Relaxed structures from a DFT study of an adatom of Y on free-standing monolayer 2H-MoTe2

They can include metastable forms and reference structures, such as a clean host or a free molecule. Learned potentials proposed many of the starting structures, and made any amorphous part.

A slab (Mo36Te72Y, charge -1, net moment 4 μB), relaxed in r2SCAN+rVV10:
109
Lattice="21.2375 0 0 -10.6187 18.3922 0 0 0 20" pbc="T T F"
Te 7.087 2.041 7.189
Te 10.626 2.042 7.179
Te 14.164 2.041 7.179
Te 17.702 2.027 7.187
Te 3.567 2.059 7.16
Te -1.763 5.098 7.18
Te 1.78 5.128 7.168
Te 5.312 5.117 7.189
Te 8.854 5.112 7.171
Te 12.395 5.111 7.177
Te 15.939 5.097 7.193
Te -3.538 8.172 7.18
Te -0.001 8.165 7.196
Te 3.539 8.184 7.172
Te 7.082 8.181 7.179
Te 10.624 8.179 7.177
Te 14.161 8.176 7.176
Te -5.311 11.242 7.18
Te -1.773 11.238 7.175
Te 1.763 11.24 7.179
Te 5.299 11.239 7.175
Te 8.85 11.246 7.179
Te 12.384 11.255 7.193
Te -7.086 14.317 7.181
Te -3.549 14.309 7.196
Te -0.003 14.299 7.178
Te 3.532 14.3 7.179
Te 7.065 14.293 7.196
Te 10.608 14.316 7.185
Te 8.79 17.336 7.173
Te -5.287 17.37 7.167
Te -1.761 17.365 7.171
Te 1.764 17.362 7.175
Te 5.29 17.363 7.194
Te 0.033 2.006 7.293
Te -8.865 17.419 7.294
Mo 14.133 0.002 8.975
Mo 3.661 0.068 8.991
Mo 15.932 3.046 8.984
Mo 1.889 3.135 8.99
Mo 5.318 3.07 8.978
Mo 8.863 3.074 8.969
Mo 12.397 3.067 8.971
Mo 19.422 3.084 8.991
Mo -3.527 6.134 8.978
Mo 0.006 6.113 8.985
Mo 7.094 6.138 8.969
Mo 10.621 6.132 8.968
Mo 14.161 6.135 8.972
Mo 3.533 6.159 8.975
Mo -5.31 9.196 8.973
Mo -1.776 9.203 8.975
Mo 1.777 9.203 8.974
Mo 5.303 9.201 8.97
Mo 8.856 9.202 8.971
Mo 12.393 9.195 8.972
Mo 7.068 12.237 8.975
Mo -7.069 12.27 8.978
Mo -3.537 12.252 8.975
Mo -0.008 12.257 8.974
Mo 3.53 12.26 8.974
Mo 10.604 12.276 8.984
Mo -5.323 15.342 8.985
Mo -1.76 15.33 8.974
Mo 1.764 15.318 8.974
Mo 5.285 15.314 8.986
Mo 8.836 15.308 8.994
Mo 12.381 15.277 8.992
Mo 10.446 18.295 9.049
Mo -3.518 18.371 8.975
Mo 0.001 18.384 8.97
Mo 7.054 18.386 8.994
Te 0.04 2.078 10.744
Te -8.8 17.389 10.741
Te 7.097 2.044 10.759
Te 10.625 2.044 10.76
Te 14.152 2.042 10.774
Te 17.697 2.033 10.8
Te 3.577 2.065 10.822
Te -1.774 5.118 10.788
Te 1.793 5.147 10.799
Te 5.319 5.123 10.759
Te 8.855 5.112 10.766
Te 12.391 5.111 10.763
Te 15.932 5.106 10.763
Te -3.541 8.177 10.769
Te 0 8.174 10.76
Te 3.543 8.188 10.774
Te 7.082 8.179 10.76
Te 10.622 8.175 10.763
Te 14.16 8.175 10.768
Te -5.308 11.237 10.77
Te -1.771 11.239 10.774
Te 1.762 11.24 10.77
Te 5.297 11.233 10.77
Te 8.845 11.235 10.774
Te 12.388 11.244 10.762
Te -7.073 14.297 10.788
Te -3.54 14.305 10.76
Te -0.003 14.298 10.77
Te 3.522 14.294 10.777
Te 7.051 14.268 10.772
Te 10.61 14.308 10.802
Te -5.264 17.371 10.8
Te -1.755 17.366 10.774
Te 1.758 17.363 10.77
Te 5.262 17.364 10.774
Te 8.716 17.293 10.903
Y 0.026 0.016 12.84

A slab (Mo36Te72Y, charge -1, net moment 2 μB), relaxed in r2SCAN+rVV10:
109
Lattice="21.2375 0 0 -10.6187 18.3922 0 0 0 20" pbc="T T F"
Te 3.523 2.044 7.229
Te 7.068 2.043 7.228
Te 10.63 2.044 7.215
Te -0.015 2.102 7.23
Te 14.188 2.055 7.233
Te 17.706 2.122 7.177
Te -1.771 5.141 7.237
Te 1.773 5.124 7.23
Te 5.309 5.103 7.215
Te 8.853 5.104 7.211
Te 12.397 5.109 7.21
Te 15.931 5.13 7.218
Te -3.531 8.195 7.206
Te 0.001 8.188 7.21
Te 3.538 8.182 7.206
Te 7.082 8.17 7.21
Te 10.628 8.168 7.208
Te 14.172 8.176 7.211
Te -5.294 11.239 7.207
Te 1.765 11.244 7.209
Te 5.305 11.237 7.213
Te 8.863 11.231 7.231
Te 12.413 11.224 7.224
Te -1.767 11.252 7.21
Te -7.067 14.287 7.212
Te -3.549 14.318 7.229
Te 0 14.315 7.214
Te 3.532 14.299 7.206
Te 7.07 14.279 7.213
Te 10.647 14.252 7.187
Te -5.337 17.379 7.229
Te -1.772 17.377 7.213
Te 1.784 17.375 7.213
Te -8.927 17.358 7.35
Te 5.35 17.365 7.263
Te 8.848 17.348 7.371
Mo 3.559 0.036 9.045
Mo 10.622 -0.001 9.006
Mo 14.153 0.006 9.013
Mo 17.653 0.201 9.038
Mo 1.782 3.085 9.032
Mo 5.294 3.07 9.022
Mo 8.855 3.064 9.006
Mo 12.398 3.075 9.008
Mo 15.965 3.103 9.026
Mo 19.438 3.103 9.038
Mo 7.082 6.125 9.003
Mo 10.625 6.127 9.003
Mo 14.159 6.14 9.007
Mo -3.552 6.174 9.013
Mo 0.007 6.166 9.02
Mo 3.555 6.15 9.007
Mo -5.294 9.204 9.006
Mo -1.765 9.211 9.007
Mo 1.768 9.204 9.005
Mo 5.306 9.191 9.001
Mo 8.858 9.174 9.004
Mo 12.402 9.177 9.006
Mo -7.041 12.248 9.016
Mo 7.068 12.242 9.012
Mo 10.655 12.242 9.021
Mo -3.536 12.26 9.009
Mo -0.001 12.268 9.005
Mo 3.524 12.261 9.006
Mo 8.899 15.104 9.04
Mo 12.399 15.177 9.042
Mo -5.328 15.333 9.024
Mo -1.767 15.338 9.008
Mo 1.773 15.327 9.007
Mo 5.289 15.259 9.023
Mo -3.541 18.385 9.014
Mo -0.021 0.195 9.107
Te 8.762 17.288 10.707
Te 7.083 2.046 10.8
Te 10.628 2.044 10.797
Te 3.537 2.062 10.844
Te 14.173 2.054 10.798
Te 5.316 5.12 10.805
Te 8.854 5.107 10.796
Te 12.392 5.112 10.801
Te 15.924 5.145 10.812
Te -1.783 5.174 10.808
Te 1.791 5.156 10.807
Te -3.533 8.203 10.81
Te 0.003 8.203 10.81
Te 3.542 8.189 10.801
Te 7.081 8.17 10.794
Te 10.626 8.164 10.8
Te 14.171 8.177 10.802
Te -5.287 11.231 10.812
Te 1.764 11.243 10.801
Te 5.299 11.227 10.798
Te 8.856 11.215 10.793
Te 12.418 11.209 10.804
Te -1.763 11.252 10.803
Te 7.048 14.246 10.837
Te -7.042 14.261 10.844
Te -3.535 14.311 10.798
Te 0.001 14.312 10.799
Te 3.518 14.289 10.819
Te -8.847 17.314 10.77
Te -5.298 17.375 10.823
Te -1.762 17.375 10.805
Te 1.775 17.373 10.803
Te 5.311 17.365 10.783
Te 17.698 2.132 10.901
Te -0.005 2.215 10.944
Te 10.647 14.218 10.889
Y 10.515 18.386 12.823

A slab (Mo36Te72Y, charge -1, net moment 4 μB), relaxed in r2SCAN+rVV10:
109
Lattice="21.2375 0 0 -10.6187 18.3922 0 0 0 20" pbc="T T F"
Te 8.853 5.11 7.149
Te -1.771 5.194 7.082
Te 3.539 8.181 7.143
Te 7.082 8.176 7.145
Te 10.622 8.175 7.149
Te -5.306 11.248 7.15
Te 1.763 11.247 7.142
Te 5.306 11.241 7.143
Te -1.772 11.252 7.146
Te -0.01 14.306 7.147
Te -8.79 17.34 7.103
Te 5.237 17.333 7.081
Te -1.772 17.368 7.15
Te -0.023 2.031 7.219
Te 3.543 2.03 7.158
Te 7.083 2.043 7.152
Te 10.621 2.044 7.151
Te 14.166 2.036 7.16
Te 17.723 2.033 7.198
Te 1.762 5.117 7.151
Te 5.304 5.106 7.155
Te 12.4 5.105 7.157
Te 15.941 5.111 7.16
Te -3.544 8.196 7.155
Te 0.002 8.196 7.155
Te 14.162 8.177 7.151
Te 12.394 11.242 7.152
Te 8.852 11.251 7.155
Te -7.069 14.301 7.166
Te -3.537 14.307 7.151
Te 3.524 14.297 7.154
Te 7.072 14.313 7.15
Te 10.635 14.314 7.158
Te -5.298 17.368 7.166
Te 1.751 17.368 7.155
Te 8.852 17.401 7.218
Mo 10.604 0.001 8.947
Mo 1.817 3.093 8.947
Mo 5.317 3.057 8.947
Mo 8.852 3.068 8.944
Mo 12.387 3.058 8.947
Mo 15.911 3.079 8.95
Mo -1.783 3.271 8.934
Mo 3.534 6.147 8.941
Mo 7.081 6.134 8.94
Mo 10.623 6.132 8.943
Mo 14.167 6.14 8.948
Mo -3.514 6.156 8.948
Mo -0.025 6.151 8.944
Mo -5.315 9.213 8.947
Mo -1.771 9.222 8.945
Mo 1.777 9.215 8.94
Mo 5.311 9.198 8.937
Mo 8.85 9.198 8.94
Mo 12.39 9.197 8.944
Mo -7.071 12.253 8.95
Mo -3.537 12.268 8.947
Mo -0.004 12.267 8.943
Mo 3.53 12.25 8.94
Mo 7.065 12.263 8.94
Mo 10.632 12.265 8.947
Mo -1.771 15.326 8.948
Mo 1.75 15.32 8.944
Mo 5.281 15.343 8.943
Mo 8.852 15.278 8.947
Mo 6.897 18.304 8.932
Mo 3.533 18.362 8.947
Mo 7.093 0.002 8.95
Mo -8.822 15.346 8.961
Mo -5.293 15.32 8.954
Mo -10.446 18.295 8.961
Mo -7.079 18.363 8.961
Te -0.022 2.066 10.645
Te 8.82 17.384 10.645
Te 3.554 2.039 10.745
Te 7.087 2.048 10.742
Te 10.618 2.045 10.741
Te 14.158 2.035 10.738
Te 17.745 2.017 10.686
Te 1.769 5.133 10.736
Te 5.306 5.113 10.729
Te 8.851 5.114 10.735
Te 12.396 5.108 10.735
Te 15.938 5.119 10.739
Te -3.542 8.199 10.737
Te 0.005 8.198 10.731
Te 3.542 8.184 10.734
Te 7.081 8.177 10.732
Te 10.619 8.176 10.735
Te 14.159 8.179 10.74
Te -5.304 11.245 10.746
Te 1.765 11.246 10.74
Te 5.305 11.237 10.734
Te 8.847 11.245 10.729
Te 12.391 11.236 10.741
Te -1.769 11.252 10.743
Te -7.063 14.293 10.745
Te -3.531 14.303 10.748
Te -0.007 14.303 10.743
Te 3.525 14.294 10.73
Te 7.061 14.298 10.735
Te 10.632 14.3 10.745
Te -5.288 17.367 10.745
Te -1.769 17.368 10.746
Te 1.75 17.365 10.737
Te -1.771 5.195 10.804
Te -8.781 17.334 10.83
Te 5.238 17.333 10.803
Y 19.709 0.891 12.919

A slab (Mo36Te72Y, charge -1, net moment 6 μB), relaxed in r2SCAN+rVV10:
109
Lattice="21.2375 0 0 -10.6187 18.3922 0 0 0 20" pbc="T T F"
Te -5.2 17.333 7.146
Te 7.081 2.04 7.248
Te 10.626 2.046 7.239
Te 12.388 5.115 7.244
Te 1.764 5.186 7.169
Te -3.55 8.174 7.245
Te 7.069 8.17 7.237
Te 10.613 8.175 7.244
Te -5.319 11.248 7.24
Te 1.761 11.233 7.238
Te 5.29 11.229 7.238
Te -3.514 14.288 7.239
Te 0.011 14.292 7.236
Te 3.53 14.292 7.244
Te 10.535 14.267 7.211
Te 8.791 17.316 7.238
Te 1.775 17.36 7.235
Te 3.513 2.035 7.319
Te 14.162 2.046 7.251
Te 17.703 2.035 7.26
Te -1.765 5.095 7.272
Te 5.291 5.111 7.256
Te 8.84 5.108 7.255
Te 15.932 5.102 7.267
Te -0.015 8.173 7.263
Te 3.535 8.182 7.253
Te 14.149 8.184 7.256
Te -1.774 11.237 7.251
Te 8.828 11.218 7.256
Te 12.367 11.264 7.273
Te 7.048 14.276 7.266
Te -7.083 14.36 7.324
Te -1.744 17.362 7.263
Te 5.299 17.363 7.266
Te 0.042 1.986 7.401
Te -8.816 17.374 7.423
Mo 10.652 0.004 9.035
Mo 14.136 0 9.04
Mo 5.344 3.085 9.05
Mo 8.857 3.053 9.038
Mo 12.388 3.073 9.039
Mo 3.502 6.143 9.049
Mo 7.062 6.145 9.04
Mo 10.619 6.135 9.039
Mo 14.151 6.134 9.044
Mo -5.309 9.205 9.043
Mo -1.79 9.197 9.044
Mo 1.763 9.207 9.042
Mo 5.31 9.199 9.039
Mo 8.835 9.173 9.042
Mo 12.369 9.2 9.045
Mo -7.064 12.249 9.049
Mo 3.524 12.248 9.04
Mo 7.047 12.222 9.047
Mo -3.545 12.254 9.043
Mo 0.007 12.258 9.039
Mo -1.743 15.291 9.04
Mo 1.768 15.317 9.038
Mo -3.53 18.385 9.045
Mo 17.686 0.006 9.062
Mo 15.931 3.047 9.058
Mo 19.409 3.076 9.083
Mo 1.804 3.326 9.07
Mo -3.537 6.146 9.052
Mo 0.022 6.124 9.058
Mo 10.561 12.271 9.062
Mo 12.212 15.173 9.077
Mo 5.282 15.303 9.052
Mo 8.813 15.283 9.075
Mo -5.189 15.391 9.057
Mo 10.41 18.241 9.141
Mo -6.745 18.331 9.065
Te -8.73 17.338 10.722
Te 3.538 2.048 10.81
Te 7.095 2.043 10.84
Te 10.625 2.044 10.833
Te 14.144 2.042 10.839
Te 0.041 2.07 10.784
Te 5.3 5.119 10.835
Te 8.841 5.107 10.821
Te 12.383 5.112 10.836
Te 15.923 5.111 10.834
Te -3.552 8.185 10.846
Te -0.013 8.189 10.832
Te 3.539 8.191 10.832
Te 7.067 8.168 10.842
Te 10.611 8.17 10.839
Te 14.149 8.184 10.83
Te -5.312 11.242 10.848
Te -1.77 11.24 10.832
Te 1.76 11.237 10.842
Te 5.282 11.223 10.844
Te 8.817 11.204 10.845
Te 12.375 11.252 10.831
Te 7.023 14.248 10.847
Te -7.059 14.328 10.794
Te 0.013 14.292 10.841
Te 3.517 14.287 10.841
Te -1.733 17.362 10.815
Te 1.768 17.359 10.839
Te 5.263 17.363 10.833
Te 17.68 2.032 10.881
Te -1.778 5.131 10.854
Te 1.775 5.217 10.95
Te -3.499 14.282 10.853
Te 10.529 14.254 10.94
Te -5.165 17.332 10.966
Te 8.692 17.266 10.994
Y -10.554 18.302 12.854

A slab (Mo36Te72Y, charge -1, net moment 4 μB), relaxed in HSE06:
109
Lattice="21.0747 0 0 -10.5374 18.2512 0 0 0 20" pbc="T T F"
Te 7.036 2.043 7.223
Te 10.546 2.031 7.211
Te 14.059 2.029 7.208
Te 17.574 2.016 7.228
Te 3.553 2.113 7.172
Te -1.748 5.044 7.225
Te 1.768 5.091 7.212
Te 5.279 5.106 7.227
Te 8.79 5.083 7.203
Te 12.302 5.077 7.207
Te 15.817 5.06 7.231
Te -3.513 8.105 7.211
Te -0.003 8.094 7.233
Te 3.509 8.126 7.203
Te 7.023 8.125 7.208
Te 10.538 8.119 7.21
Te 14.049 8.121 7.215
Te -1.761 11.144 7.212
Te 1.747 11.147 7.207
Te 5.249 11.148 7.208
Te 8.764 11.145 7.213
Te -5.275 11.161 7.215
Te 12.271 11.173 7.235
Te -3.494 14.183 7.194
Te 0 14.186 7.21
Te 3.499 14.184 7.204
Te 6.995 14.172 7.235
Te 10.468 14.169 7.191
Te -5.237 17.239 7.224
Te -1.746 17.231 7.205
Te 1.753 17.229 7.199
Te 5.251 17.227 7.229
Te 8.725 17.189 7.214
Te -7.038 14.226 7.262
Te 0.05 1.968 7.355
Te -8.756 17.267 7.383
Mo 7.071 0.005 9.001
Mo 14.021 0.004 8.995
Mo 17.54 0.002 9.019
Mo 3.688 0.207 9.031
Mo 12.307 3.049 8.992
Mo 15.811 3.02 9.012
Mo 1.89 3.131 9.037
Mo 5.287 3.083 9.012
Mo 8.798 3.064 8.993
Mo 19.281 3.052 9.039
Mo -3.497 6.087 9.008
Mo 0.003 6.058 9.018
Mo 3.505 6.129 9.008
Mo 7.047 6.111 8.997
Mo 10.544 6.089 8.994
Mo 14.05 6.089 8.998
Mo -5.263 9.126 8.999
Mo -1.767 9.121 9.001
Mo 1.763 9.13 9.001
Mo 5.257 9.129 8.998
Mo 8.776 9.125 9
Mo 12.286 9.128 9.001
Mo 7.001 12.131 9.005
Mo -3.506 12.168 9
Mo -0.002 12.157 8.996
Mo 3.494 12.163 8.998
Mo 10.483 12.172 9.02
Mo 14.052 12.156 9.008
Mo 12.154 15.073 9.037
Mo -5.186 15.192 9.014
Mo -1.749 15.197 8.996
Mo 1.756 15.203 8.994
Mo 5.231 15.184 9.01
Mo 8.748 15.17 9.034
Mo 0.011 18.24 8.99
Mo 10.346 18.131 9.097
Te 0.053 2.055 10.741
Te -8.67 17.23 10.685
Te 7.055 2.044 10.779
Te 10.547 2.029 10.77
Te 14.039 2.025 10.79
Te 17.552 2.013 10.825
Te -1.763 5.079 10.815
Te 1.78 5.126 10.83
Te 5.291 5.117 10.783
Te 8.794 5.082 10.785
Te 12.298 5.074 10.781
Te 15.806 5.068 10.781
Te -3.517 8.115 10.793
Te -0.003 8.111 10.78
Te 3.513 8.136 10.8
Te 7.023 8.123 10.787
Te 10.537 8.111 10.785
Te 14.049 8.118 10.783
Te -1.757 11.148 10.786
Te 5.242 11.142 10.791
Te 8.754 11.129 10.802
Te -5.267 11.153 10.788
Te 1.744 11.151 10.79
Te 12.279 11.159 10.783
Te 6.969 14.144 10.795
Te -7.013 14.194 10.775
Te -3.477 14.177 10.812
Te 0.002 14.187 10.78
Te 3.484 14.18 10.796
Te -5.196 17.237 10.807
Te -1.733 17.232 10.785
Te 1.745 17.23 10.785
Te 5.214 17.229 10.782
Te 3.586 2.129 10.887
Te 10.462 14.154 10.878
Te 8.626 17.138 10.932
Y 10.574 18.164 12.828

A slab (Mo36Te72Y, charge -1, net moment 2 μB), relaxed in HSE06:
109
Lattice="21.0747 0 0 -10.5374 18.2512 0 0 0 20" pbc="T T F"
Te 3.488 2.026 7.24
Te 7.006 2.025 7.236
Te 10.541 2.026 7.221
Te 14.072 2.04 7.238
Te -0.021 2.092 7.226
Te 17.562 2.111 7.174
Te -1.76 5.103 7.242
Te 1.759 5.083 7.24
Te 5.265 5.063 7.22
Te 8.78 5.063 7.215
Te 12.294 5.07 7.212
Te 15.804 5.092 7.218
Te -3.504 8.13 7.208
Te 0.001 8.124 7.213
Te 3.509 8.117 7.212
Te 7.023 8.107 7.221
Te 10.543 8.102 7.212
Te 14.061 8.109 7.214
Te -5.25 11.145 7.207
Te 8.794 11.144 7.237
Te 12.322 11.13 7.23
Te -1.753 11.161 7.212
Te 1.752 11.155 7.217
Te 5.262 11.151 7.218
Te 10.579 14.127 7.183
Te -7.005 14.166 7.211
Te -3.523 14.203 7.234
Te -0.004 14.202 7.217
Te 3.49 14.183 7.199
Te 7.016 14.175 7.24
Te -5.297 17.241 7.229
Te -1.764 17.241 7.214
Te 1.76 17.238 7.216
Te 5.295 17.234 7.27
Te -8.863 17.218 7.363
Te 8.77 17.216 7.383
Mo 3.54 0.029 9.043
Mo 14.027 0.007 9.01
Mo 17.503 0.217 9.038
Mo 5.245 3.049 9.022
Mo 8.781 3.04 9.004
Mo 1.759 3.058 9.037
Mo 12.296 3.054 9.004
Mo 15.837 3.085 9.022
Mo 19.28 3.076 9.031
Mo -3.531 6.127 9.008
Mo 0.008 6.122 9.018
Mo 3.529 6.102 9.008
Mo 7.023 6.072 9.003
Mo 10.538 6.078 9
Mo 14.045 6.089 9.003
Mo -5.253 9.13 9.001
Mo -1.751 9.139 9.003
Mo 1.752 9.129 9.004
Mo 5.257 9.124 9.002
Mo 8.791 9.103 9.004
Mo 12.306 9.099 9.003
Mo -6.977 12.143 9.013
Mo 7.011 12.135 9.013
Mo 10.577 12.137 9.021
Mo -3.509 12.157 9.004
Mo -0.005 12.171 9.002
Mo 3.497 12.168 9.006
Mo 8.872 14.984 9.044
Mo 12.321 15.039 9.042
Mo 5.205 15.142 9.022
Mo -5.288 15.215 9.02
Mo -1.755 15.22 9.004
Mo 1.753 15.206 9.005
Mo -3.519 18.236 9.012
Mo -0.006 18.245 9.002
Mo -0.029 0.212 9.105
Te -8.784 17.177 10.745
Te 8.685 17.162 10.695
Te 3.504 2.04 10.833
Te 7.022 2.026 10.788
Te 10.541 2.026 10.785
Te 14.057 2.041 10.785
Te -1.774 5.134 10.793
Te 1.776 5.118 10.799
Te 5.273 5.079 10.801
Te 8.783 5.066 10.789
Te 12.292 5.072 10.792
Te 15.797 5.107 10.802
Te -3.507 8.137 10.799
Te 0.001 8.14 10.803
Te 3.513 8.125 10.795
Te 7.023 8.106 10.782
Te 10.543 8.098 10.792
Te 14.062 8.109 10.79
Te -5.242 11.136 10.804
Te 5.255 11.141 10.794
Te 8.787 11.127 10.787
Te 12.329 11.113 10.794
Te -1.751 11.162 10.794
Te 1.748 11.155 10.79
Te -6.977 14.139 10.84
Te 6.99 14.142 10.814
Te -3.508 14.196 10.784
Te -0.005 14.199 10.789
Te 3.474 14.174 10.823
Te -5.257 17.235 10.817
Te -1.754 17.238 10.796
Te 1.75 17.237 10.794
Te 5.253 17.236 10.775
Te 17.556 2.125 10.897
Te -0.012 2.199 10.948
Te 10.582 14.092 10.895
Y 10.437 18.236 12.826

A slab (Mo36Te72Y, charge -1, net moment 4 μB), relaxed in HSE06:
109
Lattice="21.0747 0 0 -10.5374 18.2512 0 0 0 20" pbc="T T F"
Te 3.609 2.021 7.171
Te 7.062 2.019 7.229
Te 10.549 2.02 7.207
Te 14.035 2.018 7.213
Te 17.508 1.982 7.193
Te 15.812 5.042 7.236
Te 1.772 5.092 7.232
Te 5.287 5.072 7.227
Te 8.798 5.072 7.204
Te 12.3 5.068 7.212
Te -3.509 8.103 7.217
Te 0 8.132 7.196
Te 3.513 8.122 7.207
Te 7.032 8.118 7.215
Te 10.548 8.117 7.209
Te 14.057 8.107 7.215
Te -5.274 11.156 7.212
Te -1.765 11.153 7.212
Te 1.75 11.156 7.213
Te 5.261 11.154 7.201
Te 8.787 11.162 7.212
Te 12.291 11.169 7.234
Te -7.042 14.216 7.225
Te -3.528 14.201 7.232
Te -0.009 14.189 7.206
Te 3.497 14.187 7.205
Te 7.009 14.185 7.233
Te 10.535 14.213 7.23
Te -5.242 17.237 7.211
Te -1.744 17.226 7.203
Te 1.743 17.222 7.208
Te 5.234 17.222 7.236
Te 8.712 17.213 7.215
Te -1.738 5.044 7.262
Te 0.039 2.033 7.385
Te -8.806 17.312 7.358
Mo 3.66 0.075 9.037
Mo 5.314 3.036 9.014
Mo 8.818 3.048 8.998
Mo 12.291 3.038 9
Mo 15.784 2.993 9.02
Mo 19.135 2.994 9.04
Mo 2.028 3.079 9.034
Mo 3.541 6.121 9.005
Mo 7.054 6.087 8.996
Mo 10.545 6.087 8.996
Mo 14.048 6.077 9.002
Mo 17.553 6.091 9.009
Mo 0.019 6.164 9.017
Mo -5.266 9.131 9
Mo -1.751 9.131 9.001
Mo 1.751 9.134 8.999
Mo 5.264 9.14 8.993
Mo 8.795 9.135 8.996
Mo 12.3 9.124 9
Mo 7.014 12.14 8.998
Mo -7.013 12.18 9.009
Mo -3.52 12.16 9.001
Mo -0.01 12.17 8.997
Mo 3.509 12.17 8.996
Mo 10.522 12.185 9.016
Mo -5.287 15.224 9.017
Mo -1.748 15.212 9
Mo 1.744 15.194 8.998
Mo 5.227 15.189 9.012
Mo 8.774 15.19 9.021
Mo 12.287 15.172 9.041
Mo -3.475 18.221 9.008
Mo -0.002 18.239 8.997
Mo 3.469 18.248 9.005
Mo 6.975 18.244 9.034
Mo 10.336 18.145 9.099
Te 0.048 2.125 10.689
Te -8.728 17.272 10.741
Te 7.079 2.023 10.783
Te 10.548 2.02 10.787
Te 14.016 2.016 10.802
Te -1.755 5.082 10.78
Te 1.79 5.128 10.807
Te 5.298 5.087 10.782
Te 8.799 5.074 10.787
Te 12.294 5.07 10.785
Te 15.803 5.055 10.784
Te -3.511 8.114 10.788
Te 3.519 8.133 10.789
Te 7.031 8.12 10.773
Te 10.544 8.114 10.784
Te 14.056 8.108 10.785
Te 0.002 8.151 10.816
Te -5.267 11.149 10.793
Te 5.257 11.148 10.789
Te 8.775 11.147 10.793
Te -1.761 11.156 10.787
Te 1.751 11.158 10.781
Te 12.294 11.156 10.783
Te -7.017 14.185 10.817
Te -3.513 14.193 10.78
Te -0.007 14.186 10.79
Te 3.485 14.178 10.798
Te 6.992 14.154 10.784
Te 10.522 14.196 10.828
Te -5.206 17.229 10.83
Te -1.733 17.225 10.799
Te 1.733 17.219 10.791
Te 5.195 17.215 10.795
Te 3.64 2.039 10.893
Te 17.491 1.984 10.877
Te 8.616 17.155 10.937
Y 21.021 0.068 12.829

A slab (Mo36Te72Y, charge -1, net moment 6 μB), relaxed in HSE06:
109
Lattice="21.0747 0 0 -10.5374 18.2512 0 0 0 20" pbc="T T F"
Te -5.145 17.202 7.144
Te 7.034 2.031 7.246
Te 10.551 2.035 7.236
Te 14.056 2.034 7.249
Te 12.296 5.082 7.243
Te 1.751 5.154 7.17
Te -3.522 8.117 7.247
Te 7.015 8.112 7.24
Te 10.533 8.118 7.247
Te 1.75 11.149 7.24
Te 5.249 11.145 7.243
Te -5.278 11.164 7.242
Te -3.479 14.178 7.236
Te 0.016 14.183 7.234
Te 3.505 14.183 7.245
Te 10.439 14.154 7.215
Te 1.767 17.228 7.229
Te 8.721 17.182 7.237
Te 3.494 2.026 7.325
Te 17.568 2.023 7.258
Te -1.75 5.06 7.275
Te 5.252 5.081 7.256
Te 8.775 5.077 7.256
Te 15.812 5.068 7.269
Te -0.014 8.114 7.267
Te 3.509 8.124 7.257
Te 14.041 8.128 7.26
Te 8.756 11.132 7.261
Te -1.76 11.153 7.255
Te 12.271 11.184 7.28
Te 6.991 14.166 7.272
Te -7.025 14.255 7.336
Te -1.721 17.23 7.261
Te 5.261 17.232 7.27
Te 0.041 1.971 7.41
Te -8.746 17.234 7.432
Mo 7.048 -0.001 9.035
Mo 10.581 0.007 9.024
Mo 14.026 0.003 9.03
Mo 8.796 3.034 9.028
Mo 15.812 3.024 9.05
Mo 5.316 3.073 9.043
Mo 12.297 3.055 9.029
Mo -3.507 6.105 9.047
Mo 3.478 6.102 9.045
Mo 7.008 6.104 9.034
Mo 10.542 6.093 9.032
Mo 14.044 6.089 9.038
Mo -5.265 9.14 9.039
Mo -1.776 9.129 9.04
Mo 1.75 9.141 9.039
Mo 5.27 9.132 9.037
Mo 8.767 9.104 9.041
Mo 12.273 9.134 9.042
Mo 6.99 12.129 9.047
Mo -7.006 12.154 9.047
Mo -3.518 12.163 9.038
Mo 0.011 12.167 9.033
Mo 3.497 12.156 9.036
Mo -1.722 15.174 9.031
Mo 1.757 15.204 9.029
Mo 5.24 15.185 9.047
Mo -5.128 15.279 9.05
Mo 17.554 0.015 9.056
Mo 19.254 3.055 9.078
Mo 1.793 3.311 9.067
Mo 0.02 6.082 9.055
Mo 10.472 12.175 9.062
Mo 12.1 15.043 9.077
Mo 8.733 15.17 9.076
Mo 10.321 18.091 9.137
Mo -6.675 18.187 9.059
Te -8.659 17.202 10.699
Te 3.521 2.039 10.791
Te 7.05 2.033 10.823
Te 10.55 2.031 10.815
Te 14.036 2.029 10.822
Te 0.04 2.051 10.767
Te -1.764 5.095 10.842
Te 5.263 5.087 10.824
Te 8.778 5.072 10.806
Te 12.291 5.076 10.822
Te 15.802 5.074 10.82
Te -3.524 8.126 10.835
Te -0.013 8.13 10.822
Te 3.512 8.133 10.822
Te 7.013 8.107 10.833
Te 10.532 8.109 10.829
Te 14.042 8.124 10.818
Te 5.239 11.138 10.836
Te 8.745 11.116 10.838
Te -5.268 11.159 10.839
Te -1.756 11.158 10.818
Te 1.747 11.154 10.832
Te 12.28 11.17 10.82
Te 6.961 14.139 10.84
Te -6.996 14.224 10.777
Te -3.462 14.175 10.842
Te 0.018 14.186 10.827
Te 3.489 14.181 10.829
Te -1.708 17.232 10.796
Te 1.758 17.23 10.824
Te 5.222 17.236 10.815
Te 17.544 2.02 10.871
Te 1.763 5.184 10.942
Te 10.434 14.141 10.937
Te 8.619 17.136 10.987
Te -5.107 17.202 10.953
Y -10.463 18.163 12.856
